Relaxed point defects in KNdTe2 (R-3m)

Each is one defect in a periodic cell, named by the atoms that it adds and removes. Nearby atoms may have rearranged, and its site needn't be the most stable one. Unless it was free, the lattice is the bulk crystal's, which may come from another functional.

One Te vacancy (K12Nd12Te23, charge +2), relaxed in r2SCAN:
47
Lattice="-9.2282 2.6639 -8.1908 -2.307 -9.3238 -8.1908 -11.5352 1.332 8.1908" pbc="T T T"
K -11.529 -6.656 -16.362
Nd -11.533 -3.69 -12.494
Te -6.978 -6.709 -10.526
Te -13.785 -2.707 -10.521
Te -9.301 -2.69 -10.523
K -4.634 -5.351 -8.201
K -18.453 -5.299 -8.203
K -11.515 -1.316 -8.179
K -6.952 -1.339 -8.202
K -13.951 -5.262 -8.097
K -9.124 -5.265 -8.093
Te -9.225 -8 -5.879
Te -11.541 -3.984 -5.877
Te -13.98 -0.077 -5.949
Te -4.545 -8.025 -5.779
Te -20.832 -4.031 -5.763
Te -16.188 -4 -5.826
Te -6.877 -3.969 -5.833
Te -9.226 0.081 -5.779
Nd -11.805 1.178 -4.313
Nd -6.659 1.185 -4.303
Nd -16.081 -6.66 -4.059
Nd -6.918 -6.658 -4.111
Nd -11.512 -6.646 -4.114
Nd -18.475 -2.674 -4.051
Nd -13.881 -2.717 -4.066
Nd -9.225 -2.658 -4.111
Nd -16.217 1.326 -4.068
Nd -4.608 -2.661 -4.03
Te -9.224 -5.325 -2.35
Te -11.521 -1.278 -2.366
Te -13.791 2.649 -2.368
Te -13.817 -5.333 -2.302
Te -16.165 -1.34 -2.311
Te -6.929 -1.259 -2.33
Te -2.291 -1.323 -2.302
Te -18.448 2.687 -2.302
K -6.981 -4.03 -0.052
K -13.797 0.025 -0.1
K -11.51 -4.007 -0.015
K -4.594 0.012 0.008
K -9.224 -0.128 0.093
Te -13.836 -2.519 2.247
Te -16.022 1.268 2.247
Te -11.521 1.341 2.31
Te -9.254 -2.696 2.365
Nd -11.502 -1.273 4.131

One Nd vacancy (K12Nd11Te24, charge -3), relaxed in r2SCAN:
47
Lattice="-9.2282 2.6639 -8.1908 -2.307 -9.3238 -8.1908 -11.5352 1.332 8.1908" pbc="T T T"
Nd -11.539 -3.992 -12.291
Te -11.543 -6.67 -10.516
Te -6.957 -6.662 -10.532
Te -13.806 -2.673 -10.525
Te -9.24 -2.703 -10.533
K -18.489 -5.31 -8.268
K -4.663 -5.318 -8.2
K -6.935 -1.384 -8.198
K -16.075 -1.298 -8.173
K -11.518 -1.286 -8.191
K -13.803 -5.352 -8.122
K -9.279 -5.361 -8.118
Te -9.097 -8.057 -5.932
Te -4.577 -7.999 -5.858
Te -20.75 -3.995 -5.873
Te -16.163 -3.998 -5.89
Te -6.916 -3.997 -5.869
Te -11.524 -3.857 -5.929
Te -9.214 0.027 -5.86
Te -13.842 -0.005 -5.822
Nd -16.036 -6.653 -4.107
Nd -7.03 -6.674 -4.091
Nd -13.787 -2.764 -4.098
Nd -9.29 -2.759 -4.09
Nd -18.444 -2.662 -4.086
Nd -4.614 -2.669 -4.098
Nd -11.541 1.323 -4.115
Nd -6.916 1.318 -4.1
Nd -16.207 1.425 -4.1
Te -16.149 -1.332 -2.375
Te -13.967 -5.271 -2.268
Te -11.529 -1.32 -2.309
Te -6.905 -1.307 -2.333
Te -2.309 -1.338 -2.331
Te -18.465 2.52 -2.267
Te -13.825 2.655 -2.31
Te -9.068 -5.242 -2.249
K -13.787 -7.967 -0.08
K -11.533 -4.045 -0.08
K -13.917 -0.045 -0.025
K -4.562 -0.018 0.001
K -9.228 0.039 0.071
Te -11.694 1.236 2.24
Te -13.856 -2.696 2.327
Te -9.232 -2.684 2.298
Te -16.181 1.33 2.329
Nd -11.466 -1.246 4.084

One Nd vacancy (K12Nd11Te24, charge -2, atomic moments summing to 0.6 μB), relaxed in r2SCAN:
47
Lattice="-9.2282 2.6639 -8.1908 -2.307 -9.3238 -8.1908 -11.5352 1.332 8.1908" pbc="T T T"
Nd -11.539 -3.994 -12.291
Te -11.532 -6.662 -10.512
Te -6.935 -6.658 -10.535
Te -13.797 -2.669 -10.514
Te -9.231 -2.685 -10.534
K -18.481 -5.305 -8.261
K -4.674 -5.324 -8.181
K -6.943 -1.396 -8.183
K -16.083 -1.302 -8.172
K -11.509 -1.277 -8.207
K -13.814 -5.359 -8.13
K -9.27 -5.355 -8.118
Te -9.1 -8.063 -5.906
Te -4.595 -8.002 -5.857
Te -20.764 -4.002 -5.877
Te -16.159 -3.994 -5.889
Te -6.922 -3.999 -5.851
Te -11.529 -3.858 -5.902
Te -9.222 0.012 -5.858
Te -13.826 0.004 -5.842
Nd -16.07 -6.676 -4.156
Nd -18.456 -2.667 -4.104
Nd -13.804 -2.733 -4.098
Nd -4.613 -2.669 -4.098
Nd -11.531 1.328 -4.097
Nd -6.916 1.319 -4.098
Nd -16.186 1.393 -4.102
Nd -6.995 -6.652 -4.044
Nd -9.255 -2.74 -4.041
Te -16.163 -1.344 -2.359
Te -13.968 -5.264 -2.291
Te -9.086 -5.253 -2.256
Te -11.536 -1.323 -2.307
Te -6.896 -1.302 -2.321
Te -2.304 -1.335 -2.348
Te -18.459 2.517 -2.295
Te -13.83 2.651 -2.311
K -13.797 -7.974 -0.079
K -11.524 -4.04 -0.071
K -13.907 -0.041 -0.027
K -4.55 -0.012 -0.017
K -9.237 0.036 0.063
Te -11.675 1.249 2.247
Te -13.863 -2.703 2.317
Te -9.226 -2.68 2.298
Te -16.19 1.327 2.317
Nd -11.505 -1.263 4.034

One interstitial Te atom (K12Nd12Te25, charge -2), loosely relaxed in r2SCAN:
49
Lattice="-9.2282 2.6639 -8.1908 -2.307 -9.3238 -8.1908 -11.5352 1.332 8.1908" pbc="T T T"
K -11.519 -6.651 -16.314
Nd -11.547 -4.075 -12.017
Te -6.888 -6.659 -10.452
Te -13.848 -2.601 -10.451
Te -9.208 -2.637 -10.455
Te -11.695 -6.751 -10.326
K -18.495 -5.295 -8.166
K -4.618 -5.349 -8.204
K -6.943 -1.331 -8.204
K -13.904 -5.26 -8.145
K -9.232 -5.332 -8.149
K -16.102 -1.301 -8.128
K -11.516 -1.319 -8.141
Te -16.192 -4.013 -5.868
Te -6.874 -3.969 -5.912
Te -9.166 -7.95 -5.82
Te -4.604 -8.025 -5.8
Te -20.835 -4.035 -5.753
Te -11.47 -3.965 -5.818
Te -13.863 -0.012 -5.827
Te -9.255 0.025 -5.802
Nd -16.146 -6.793 -4.237
Nd -4.48 -2.586 -4.226
Nd -6.861 -6.584 -4.114
Nd -18.564 -2.726 -4.097
Nd -13.84 -2.737 -4.136
Nd -9.131 -2.649 -4.113
Nd -11.531 1.334 -4.1
Nd -16.212 1.37 -4.138
Nd -11.421 -6.596 -3.856
Nd -6.998 1.364 -3.827
Te -16.247 -1.389 -2.45
Te -11.462 -1.431 -2.393
Te -13.892 2.776 -2.394
Te -13.869 -5.321 -2.294
Te -6.866 -1.368 -2.261
Te -18.461 2.633 -2.292
Te -9.065 -5.235 -2.24
Te -2.29 -1.323 -2.161
K -13.87 -0.017 -0.799
K -11.527 -4.049 0.023
K -9.197 -0.087 0.043
K -4.591 0.009 0.053
Te -13.827 0.011 2.232
Te -9.265 -2.691 2.32
Te -13.859 -3.229 2.379
Te -16.65 1.6 2.379
Te -11.014 1.631 2.385
Nd -11.651 -1.259 3.951

One interstitial K atom (K13Nd12Te24, charge +1), relaxed in r2SCAN:
49
Lattice="-9.2282 2.6639 -8.1908 -2.307 -9.3238 -8.1908 -11.5352 1.332 8.1908" pbc="T T T"
Nd -11.553 -4.042 -12.25
Te -11.563 -6.675 -10.474
Te -6.946 -6.667 -10.539
Te -13.844 -2.687 -10.472
Te -9.246 -2.684 -10.539
K -4.617 -5.78 -8.26
K -7.313 -1.113 -8.26
K -23.051 -5.318 -8.17
K -18.463 -5.322 -8.174
K -13.827 -5.298 -8.165
K -9.217 -5.323 -8.2
K -16.162 -1.342 -8.155
K -11.563 -1.335 -8.169
Te -9.203 -7.957 -5.882
Te -20.803 -4.016 -5.864
Te -16.154 -4.019 -5.876
Te -11.49 -3.993 -5.882
Te -13.84 0.003 -5.87
Te -4.628 -8.042 -5.812
Te -6.927 -4.001 -5.81
Te -9.276 0.015 -5.811
Nd -18.494 -2.686 -4.152
Nd -13.814 -2.688 -4.156
Nd -16.157 1.367 -4.155
Nd -6.925 -6.664 -4.067
Nd -16.123 -6.641 -4.084
Nd -11.482 -6.63 -4.087
Nd -9.233 -2.666 -4.068
Nd -11.566 1.315 -4.058
Nd -6.969 1.34 -4.059
Nd -4.606 -2.659 -3.884
Te -16.155 -1.337 -2.527
Te -13.803 -5.322 -2.341
Te -9.208 -5.318 -2.299
Te -11.536 -1.369 -2.325
Te -6.945 -1.324 -2.28
Te -2.266 -1.307 -2.274
Te -18.43 2.696 -2.339
Te -13.876 2.682 -2.325
K -13.441 0.233 -0.054
K -11.537 -4.005 0.011
K -9.198 0.004 0.027
K -4.634 -0.025 0.017
K -16.132 -1.325 0.609
Te -9.254 -2.655 2.314
Te -13.822 -2.686 2.399
Te -16.158 1.359 2.398
Te -11.48 1.365 2.38
Nd -11.507 -1.318 4.109

One interstitial Nd atom (K12Nd13Te24, charge +3), loosely relaxed in r2SCAN:
49
Lattice="-9.2282 2.6639 -8.1908 -2.307 -9.3238 -8.1908 -11.5352 1.332 8.1908" pbc="T T T"
Nd -11.578 -4.114 -12.26
Te -6.974 -6.749 -10.6
Te -9.328 -2.667 -10.6
Te -11.595 -6.693 -10.485
Te -13.844 -2.717 -10.491
K -4.651 -5.939 -8.368
K -7.467 -1.06 -8.365
K -23.024 -5.304 -8.158
K -18.446 -5.275 -8.197
K -9.232 -5.328 -8.245
K -11.602 -1.329 -8.157
K -13.835 -5.278 -8.14
K -16.182 -1.352 -8.14
Te -9.186 -7.968 -5.888
Te -20.785 -4.005 -5.86
Te -11.497 -3.969 -5.886
Te -6.857 -3.958 -5.915
Te -4.634 -8.061 -5.833
Te -16.164 -3.981 -5.809
Te -13.902 -0.034 -5.818
Te -9.299 0.016 -5.832
Nd -6.917 -6.715 -4.079
Nd -16.051 -6.615 -4.083
Nd -11.439 -6.604 -4.115
Nd -18.54 -2.713 -4.099
Nd -13.785 -2.703 -4.126
Nd -9.275 -2.633 -4.078
Nd -11.598 1.296 -4.089
Nd -16.154 1.403 -4.126
Nd -7.046 1.355 -4.07
Nd -4.588 -2.648 -3.691
Te -9.158 -5.288 -2.357
Te -13.767 -5.339 -2.35
Te -11.503 -1.376 -2.332
Te -6.97 -1.309 -2.3
Te -2.225 -1.285 -2.273
Te -18.427 2.734 -2.348
Te -13.864 2.713 -2.331
Te -16.161 -1.339 -2.237
K -13.299 0.313 -0.127
K -11.489 -4.011 -0.008
K -4.645 -0.064 0.034
K -9.182 -0.016 0.052
Nd -16.126 -1.322 0.822
Te -13.875 -2.646 2.293
Te -16.151 1.293 2.291
Te -9.222 -2.681 2.383
Te -11.454 1.378 2.377
Nd -11.447 -1.269 4.11

One interstitial Nd atom (K12Nd13Te24, charge +2, atomic moments summing to 0.5 μB), relaxed in r2SCAN:
49
Lattice="-9.2282 2.6639 -8.1908 -2.307 -9.3238 -8.1908 -11.5352 1.332 8.1908" pbc="T T T"
Nd -11.586 -4.078 -12.264
Te -6.97 -6.732 -10.587
Te -9.313 -2.672 -10.585
Te -11.589 -6.69 -10.496
Te -13.849 -2.72 -10.481
K -4.645 -5.916 -8.358
K -7.443 -1.066 -8.359
K -23.03 -5.307 -8.163
K -18.452 -5.266 -8.198
K -9.252 -5.339 -8.246
K -16.153 -1.337 -8.161
K -11.62 -1.314 -8.184
K -13.832 -5.274 -8.149
Te -9.183 -7.981 -5.876
Te -11.508 -3.959 -5.876
Te -6.898 -3.981 -5.925
Te -4.637 -8.061 -5.837
Te -20.783 -4.006 -5.847
Te -16.159 -3.98 -5.816
Te -13.888 -0.024 -5.818
Te -9.301 0.015 -5.838
Nd -6.902 -6.692 -4.073
Nd -16.077 -6.637 -4.088
Nd -11.444 -6.606 -4.118
Nd -18.519 -2.701 -4.089
Nd -13.807 -2.694 -4.106
Nd -9.247 -2.632 -4.073
Nd -11.586 1.302 -4.079
Nd -7.02 1.329 -4.072
Nd -16.159 1.379 -4.106
Nd -4.588 -2.65 -3.8
Te -13.775 -5.346 -2.354
Te -9.168 -5.295 -2.35
Te -18.436 2.731 -2.353
Te -11.502 -1.373 -2.329
Te -6.972 -1.313 -2.289
Te -2.22 -1.281 -2.283
Te -13.86 2.711 -2.33
Te -16.148 -1.334 -2.201
K -13.324 0.301 -0.123
K -11.481 -4.026 -0.008
K -4.644 -0.08 0.01
K -9.176 -0.015 0.045
Nd -16.129 -1.321 0.907
Te -13.845 -2.673 2.288
Te -16.162 1.333 2.288
Te -9.219 -2.681 2.375
Te -11.458 1.375 2.366
Nd -11.478 -1.281 4.105

Te in place of one K atom (K11Nd12Te25, charge +1), relaxed in r2SCAN:
48
Lattice="-9.2282 2.6639 -8.1908 -2.307 -9.3238 -8.1908 -11.5352 1.332 8.1908" pbc="T T T"
Nd -11.455 -3.988 -12.273
Te -11.54 -6.653 -10.5
Te -6.967 -6.652 -10.507
Te -9.186 -2.654 -10.516
Te -13.804 -2.649 -10.542
Te -3.475 -8.673 -8.854
K -18.521 -5.349 -8.182
K -13.845 -5.34 -8.184
K -9.268 -5.308 -8.193
K -4.657 -5.263 -8.17
K -16.11 -1.393 -8.231
K -11.465 -1.399 -8.14
Te -9.136 -8.028 -5.915
Te -20.768 -4.003 -5.858
Te -6.974 -3.994 -5.875
Te -13.808 0.004 -5.899
Te -4.558 -8.006 -5.847
Te -16.141 -4.04 -5.837
Te -11.595 -4.042 -5.782
Te -9.242 -0.023 -5.835
Nd -11.407 -6.79 -4.173
Nd -4.756 -2.704 -4.16
Nd -13.893 -2.544 -4.162
Nd -6.912 -6.661 -4.068
Nd -18.466 -2.696 -4.102
Nd -9.28 -2.663 -4.058
Nd -16.103 1.321 -4.073
Nd -11.482 1.298 -4.077
Nd -6.97 1.341 -4.117
Nd -16.208 -6.635 -4.047
Te -18.423 2.636 -2.368
Te -13.71 -5.392 -2.321
Te -9.21 -5.369 -2.334
Te -2.144 -1.458 -2.326
Te -11.593 -1.369 -2.294
Te -16.141 -1.336 -2.307
Te -6.929 -1.349 -2.314
Te -13.808 2.67 -2.334
K -4.64 -0.014 -0.055
K -13.844 0.024 0.031
K -9.244 -0.004 -0.011
K -18.491 0.083 0.01
K -11.505 -4.036 0.058
Te -9.117 -2.717 2.272
Te -13.842 -2.619 2.381
Te -16.137 1.33 2.377
Te -11.546 1.336 2.369
Nd -11.351 -1.4 3.98

Te in place of one K atom (K11Nd12Te25, charge +3), relaxed in r2SCAN:
48
Lattice="-9.2282 2.6639 -8.1908 -2.307 -9.3238 -8.1908 -11.5352 1.332 8.1908" pbc="T T T"
Nd -11.521 -3.982 -12.348
Te -11.526 -6.654 -10.598
Te -6.982 -6.617 -10.576
Te -13.865 -2.731 -10.601
Te -9.216 -2.742 -10.578
K -13.822 -5.366 -8.193
K -9.276 -5.354 -8.211
K -18.33 -5.349 -8.162
K -4.658 -5.263 -8.193
K -11.579 -1.452 -8.223
K -6.883 -1.397 -8.191
Te -4.414 -8.105 -6.195
Te -20.962 -4.115 -6.201
Te -9.224 0.203 -6.173
Te -6.948 -4.008 -5.875
Te -13.858 -0.001 -5.855
Te -9.291 -8.015 -5.801
Te -16.079 -4.014 -5.782
Te -11.589 -4.041 -5.798
Nd -6.905 1.331 -4.156
Nd -7.015 -6.64 -4.09
Nd -9.261 -2.725 -4.109
Nd -4.718 -2.723 -4.119
Nd -18.346 -2.607 -4.071
Nd -13.811 -2.572 -4.105
Nd -16.07 1.321 -4.091
Nd -11.487 1.355 -4.147
Nd -16.172 -6.673 -4.037
Nd -11.584 -6.691 -4.046
Te -11.487 -1.292 -2.39
Te -6.989 -1.322 -2.407
Te -13.781 2.686 -2.393
Te -9.225 -5.312 -2.343
Te -16.121 -1.321 -2.317
Te -13.849 -5.565 -1.99
Te -2.116 -1.224 -2
Te -18.643 2.764 -2.015
K -6.921 -3.997 -0.004
K -11.49 -3.877 0.031
K -13.795 0.028 0.016
K -9.25 0.034 -0.001
K -4.741 0.021 -0.037
Te -0.002 0.001 -0.004
Te -13.853 -2.591 2.382
Te -9.204 -2.604 2.406
Te -16.091 1.286 2.379
Te -11.545 1.326 2.403
Nd -11.55 -1.348 4.151

Te in place of one K atom (K11Nd12Te25, charge -1), relaxed in r2SCAN:
48
Lattice="-9.2282 2.6639 -8.1908 -2.307 -9.3238 -8.1908 -11.5352 1.332 8.1908" pbc="T T T"
Nd -11.464 -3.964 -12.271
Te -11.525 -6.64 -10.503
Te -6.972 -6.626 -10.451
Te -13.821 -2.646 -10.533
Te -9.137 -2.631 -10.534
K -18.509 -5.333 -8.158
K -13.843 -5.315 -8.174
K -9.276 -5.287 -8.221
K -16.056 -1.444 -8.194
K -11.434 -1.184 -8.181
Te -7.007 -4.027 -5.952
Te -11.528 -3.951 -5.915
Te -13.794 0.037 -5.894
Te -9.244 -7.948 -5.838
Te -4.578 -7.903 -5.769
Te -16.124 -4.113 -5.77
Te -20.742 -3.985 -5.834
Te -9.178 0.004 -5.811
Nd -4.792 -2.724 -4.248
Nd -6.916 -6.653 -4.075
Nd -11.527 -6.615 -4.083
Nd -18.404 -2.72 -4.092
Nd -13.849 -2.635 -4.133
Nd -9.284 -2.643 -4.091
Nd -16.08 1.344 -4.085
Nd -11.481 1.354 -4.133
Nd -6.904 1.354 -4.104
Nd -16.044 -6.748 -3.68
Te -2.237 -1.764 -2.709
Te -18.416 2.672 -2.394
Te -9.196 -5.314 -2.307
Te -13.669 -5.155 -2.346
Te -6.927 -1.375 -2.339
Te -16.12 -1.31 -2.306
Te -11.538 -1.288 -2.319
Te -13.812 2.676 -2.319
Te -1.71 -0.085 -0.567
K -16.073 -4.084 -0.009
K -11.498 -4.031 0.024
K -13.831 0.036 0.042
K -9.248 0.029 -0.008
K -18.444 0.118 0.002
K -4.913 0.031 0.054
Te -9.056 -2.74 2.218
Te -13.818 -2.647 2.316
Te -16.083 1.372 2.421
Te -11.524 1.38 2.38
Nd -11.269 -1.396 3.917

Te in place of one K atom (K11Nd12Te25, charge -3), loosely relaxed in r2SCAN:
48
Lattice="-9.2282 2.6639 -8.1908 -2.307 -9.3238 -8.1908 -11.5352 1.332 8.1908" pbc="T T T"
Nd -11.537 -4.032 -12.265
Te -11.584 -6.691 -10.472
Te -6.959 -6.672 -10.473
Te -13.836 -2.664 -10.474
Te -9.256 -2.697 -10.468
K -18.606 -5.36 -8.209
K -11.474 -1.278 -8.191
K -9.273 -5.359 -8.138
K -4.664 -5.374 -8.138
K -13.858 -5.338 -8.145
K -6.973 -1.373 -8.14
Te -16.233 -3.98 -5.992
Te -13.835 0.015 -5.986
Te -4.633 -8.004 -5.81
Te -9.3 -7.95 -5.775
Te -11.53 -4.078 -5.787
Te -6.94 -4.015 -5.846
Te -9.245 -0.008 -5.815
Te -20.716 -3.979 -5.612
Nd -13.855 -2.627 -4.223
Nd -16.13 1.297 -4.209
Nd -6.941 -6.688 -4.071
Nd -16.207 -6.622 -4.136
Nd -9.257 -2.671 -4.079
Nd -4.602 -2.66 -4.066
Nd -11.553 1.32 -4.103
Nd -6.949 1.339 -4.076
Nd -18.416 -2.641 -4.044
Nd -11.713 -6.761 -3.63
Te -14.228 -5.023 -2.476
Te -18.388 2.186 -2.456
Te -2.309 -1.332 -2.402
Te -9.161 -5.289 -2.296
Te -16.108 -1.317 -2.304
Te -11.564 -1.331 -2.314
Te -6.917 -1.331 -2.286
Te -13.86 2.636 -2.307
Te -12.644 -7.274 -0.749
K -11.635 -4.091 -0.024
K -6.922 -3.991 -0.018
K -13.853 -0.014 0.023
K -9.238 -0.008 0.045
K -4.538 0.032 -0.004
Te -9.256 -2.741 2.204
Te -13.894 -2.722 2.313
Te -16.221 1.311 2.309
Te -11.539 1.327 2.392
Nd -11.531 -1.405 4.065

Te in place of one K atom (K11Nd12Te25, charge +2, atomic moments summing to 0.6 μB), relaxed in r2SCAN:
48
Lattice="-9.2282 2.6639 -8.1908 -2.307 -9.3238 -8.1908 -11.5352 1.332 8.1908" pbc="T T T"
Nd -11.519 -4.023 -12.342
Te -11.526 -6.661 -10.556
Te -6.971 -6.611 -10.582
Te -13.839 -2.732 -10.585
Te -9.232 -2.712 -10.585
Te -2.31 -9.312 -8.184
K -18.37 -5.376 -8.177
K -13.825 -5.347 -8.196
K -9.25 -5.328 -8.212
K -11.547 -1.358 -8.216
K -16.149 -1.334 -8.191
K -6.932 -1.344 -8.178
Te -4.385 -8.177 -6.162
Te -20.973 -4.199 -6.16
Te -16.146 -3.963 -5.862
Te -11.552 -3.989 -5.862
Te -6.905 -4.029 -5.861
Te -9.224 -0.057 -5.893
Te -13.86 0.024 -5.857
Te -9.278 -7.995 -5.817
Nd -16.153 -6.6 -4.097
Nd -11.589 -6.618 -4.098
Nd -7.021 -6.636 -4.065
Nd -9.249 -2.687 -4.087
Nd -4.683 -2.73 -4.109
Nd -18.376 -2.595 -4.077
Nd -13.823 -2.642 -4.11
Nd -16.072 1.324 -4.111
Nd -11.484 1.278 -4.097
Nd -6.922 1.263 -4.095
Te -13.787 2.671 -2.381
Te -9.224 -5.35 -2.329
Te -13.85 -5.28 -2.299
Te -6.925 -1.369 -2.33
Te -16.161 -1.3 -2.328
Te -11.522 -1.345 -2.329
Te -18.665 2.833 -2.055
Te -2.104 -1.14 -2.046
K -16.147 -3.986 -0.019
K -11.529 -3.971 0.024
K -13.821 0 0.019
K -9.245 0.017 0.002
K -4.7 0.04 -0.02
Te -13.839 -2.621 2.387
Te -9.23 -2.602 2.388
Te -16.102 1.281 2.388
Te -11.547 1.331 2.358
Nd -11.548 -1.306 4.147

Te in place of one Nd atom (K12Nd11Te25, charge -1), relaxed in r2SCAN:
48
Lattice="-9.2282 2.6639 -8.1908 -2.307 -9.3238 -8.1908 -11.5352 1.332 8.1908" pbc="T T T"
Nd -11.518 -3.993 -12.286
Te -11.544 -6.655 -10.511
Te -7.044 -6.634 -10.5
Te -13.848 -2.688 -10.545
Te -9.214 -2.648 -10.503
K -18.431 -5.341 -8.213
K -13.86 -5.32 -8.172
K -11.52 -1.408 -8.2
K -9.309 -5.375 -8.076
K -4.847 -5.205 -8.072
Te -8.785 -8.225 -6.152
Te -4.486 -8.02 -5.891
Te -20.75 -4.004 -5.876
Te -16.169 -3.978 -5.85
Te -13.763 -0.124 -5.885
Te -9.24 -0.017 -5.885
Te -6.979 -3.943 -5.825
Te -11.621 -4.087 -5.695
Nd -16.064 1.349 -4.263
Nd -6.907 -6.754 -4.228
Te -11.529 -6.667 -4.081
Nd -9.276 -2.672 -4.058
Nd -4.614 -2.667 -4.098
Nd -18.469 -2.649 -4.09
Nd -11.517 1.315 -4.108
Nd -6.935 1.325 -4.101
Nd -16.156 -6.569 -3.975
Nd -13.923 -2.681 -3.94
Te -18.357 2.735 -2.497
Te -9.276 -5.432 -2.446
Te -2.246 -1.389 -2.375
Te -13.819 2.644 -2.352
Te -11.519 -1.301 -2.264
Te -6.924 -1.341 -2.323
Te -16.227 -1.207 -2.314
Te -14.28 -5.092 -2.053
K -13.762 -7.939 -0.12
K -11.595 -4.07 -0.088
K -4.376 -0.123 -0.131
K -6.936 -4.018 -0.032
K -13.825 0.022 0.027
K -18.471 0.07 0.008
K -9.166 0.071 0.08
Te -13.838 -2.658 2.316
Te -9.242 -2.697 2.257
Te -16.141 1.352 2.349
Te -11.481 1.433 2.444
Nd -11.486 -1.326 4.047

Te in place of one Nd atom (K12Nd11Te25, charge -3), relaxed in r2SCAN:
48
Lattice="-9.2282 2.6639 -8.1908 -2.307 -9.3238 -8.1908 -11.5352 1.332 8.1908" pbc="T T T"
Nd -11.514 -3.968 -12.296
Te -6.903 -6.654 -10.565
Te -11.517 -6.635 -10.508
Te -9.209 -2.681 -10.527
Te -13.774 -2.63 -10.526
K -18.355 -5.267 -8.168
K -4.741 -5.275 -8.154
K -13.786 -5.209 -8.199
K -16.057 -1.275 -8.175
K -11.497 -1.273 -8.17
K -9.259 -5.316 -8.131
K -6.964 -1.523 -8.048
Te -8.95 -7.996 -6.013
Te -4.545 -7.977 -5.854
Te -20.748 -3.986 -5.887
Te -16.116 -3.972 -5.867
Te -11.524 -3.851 -5.9
Te -6.917 -3.998 -5.801
Te -9.207 0.037 -5.839
Te -13.843 0.053 -5.817
Nd -16.24 1.507 -4.17
Nd -6.983 -6.66 -4.059
Nd -15.916 -6.647 -4.057
Nd -18.445 -2.661 -4.122
Nd -13.792 -2.689 -4.092
Nd -9.3 -2.749 -4.052
Nd -4.606 -2.628 -4.076
Nd -6.896 1.336 -4.095
Nd -11.52 1.362 -4.094
Te -16.218 -1.295 -2.438
Te -11.521 -1.278 -2.291
Te -6.906 -1.283 -2.316
Te -2.29 -1.34 -2.318
Te -13.829 2.665 -2.328
Te -9.07 -5.254 -2.233
Te -14.022 -5.085 -2.159
Te -18.272 2.331 -1.914
K -14.099 -0.137 -0.165
K -13.757 -7.919 -0.1
K -11.515 -4.009 -0.067
K -4.498 -0.003 -0.041
K -9.203 0.099 0.1
Te -11.978 1.314 1.84
Te -13.871 -2.667 2.315
Te -9.228 -2.68 2.267
Te -16.148 1.35 2.372
Nd -11.488 -1.281 4.066
Te -10.061 1.32 4.073

Te in place of one Nd atom (K12Nd11Te25, charge -2, atomic moments summing to 0.6 μB), relaxed in r2SCAN:
48
Lattice="-9.2282 2.6639 -8.1908 -2.307 -9.3238 -8.1908 -11.5352 1.332 8.1908" pbc="T T T"
Nd -11.515 -3.956 -12.307
Te -6.921 -6.629 -10.551
Te -11.502 -6.624 -10.518
Te -9.211 -2.653 -10.545
Te -13.788 -2.638 -10.539
K -18.378 -5.273 -8.202
K -13.786 -5.207 -8.21
K -11.477 -1.311 -8.193
K -9.259 -5.343 -8.116
K -4.701 -5.301 -8.125
K -6.958 -1.52 -8.071
Te -9.093 -8.045 -5.905
Te -4.562 -7.978 -5.853
Te -20.744 -3.976 -5.899
Te -16.135 -3.973 -5.879
Te -11.519 -3.89 -5.899
Te -13.774 0.031 -5.884
Te -9.192 0.024 -5.852
Te -6.918 -4.02 -5.817
Nd -13.765 -2.668 -4.165
Nd -16.081 1.381 -4.182
Nd -16.052 -6.656 -4.072
Nd -7.009 -6.676 -4.056
Nd -9.288 -2.759 -4.062
Nd -18.447 -2.64 -4.132
Nd -4.618 -2.649 -4.088
Nd -6.897 1.34 -4.11
Nd -11.477 1.362 -4.098
Te -12.524 -7.709 -3.868
Te -16.169 -1.35 -2.392
Te -11.526 -1.292 -2.315
Te -6.905 -1.284 -2.339
Te -2.337 -1.33 -2.302
Te -13.79 2.645 -2.317
Te -9.093 -5.265 -2.24
Te -14.01 -5.143 -2.218
Te -18.257 2.316 -2.044
K -13.785 -7.971 -0.058
K -11.493 -3.991 -0.055
K -14.033 -0.109 -0.137
K -6.853 -3.933 -0.005
K -4.566 0.039 -0.011
K -9.186 0.06 0.025
Te -11.877 1.321 1.927
Te -13.829 -2.638 2.327
Te -9.225 -2.613 2.308
Te -16.154 1.346 2.334
Nd -11.494 -1.215 4.112

K in place of one Te atom (K13Nd12Te23, charge +1), relaxed in r2SCAN:
48
Lattice="-9.2282 2.6639 -8.1908 -2.307 -9.3238 -8.1908 -11.5352 1.332 8.1908" pbc="T T T"
Nd -11.55 -3.925 -12.46
Te -6.998 -6.711 -10.512
Te -13.828 -2.739 -10.528
Te -9.318 -2.708 -10.512
K -11.521 -6.588 -9.213
K -18.44 -5.35 -8.231
K -11.567 -1.343 -8.219
K -14.253 -5.118 -8.036
K -8.828 -5.106 -8.011
Te -9.263 -7.985 -5.953
Te -11.551 -4.037 -5.959
Te -4.626 -7.982 -5.924
Te -20.766 -4 -5.866
Te -13.882 -0.026 -5.908
Te -9.22 -0.019 -5.923
Te -16.244 -3.958 -5.773
Te -6.806 -3.934 -5.792
Nd -11.566 1.309 -4.282
Nd -6.873 1.287 -4.255
Nd -16.148 -6.663 -4.08
Nd -11.539 -6.661 -4.121
Nd -6.921 -6.656 -4.119
Nd -13.843 -2.657 -4.099
Nd -9.222 -2.673 -4.123
Nd -16.138 1.328 -4.1
Nd -18.497 -2.682 -3.993
Nd -4.56 -2.633 -4.035
Te -9.231 -5.332 -2.364
Te -11.498 -1.269 -2.385
Te -18.442 2.671 -2.357
Te -13.759 2.658 -2.379
Te -13.832 -5.322 -2.35
Te -16.128 -1.32 -2.315
Te -6.982 -1.288 -2.337
Te -2.271 -1.311 -2.303
K -13.82 0.014 -0.052
K -13.818 -7.982 -0.029
K -16.137 -3.987 -0.034
K -11.535 -3.98 -0.039
K -6.935 -3.998 -0.038
K -18.441 0.005 -0.036
K -4.64 -0.026 -0.031
K -9.246 -0.431 0.144
Te -13.853 -2.606 2.306
Te -16.113 1.291 2.314
Te -11.516 1.347 2.255
Te -9.242 -2.753 2.414
Nd -11.536 -1.326 4.108
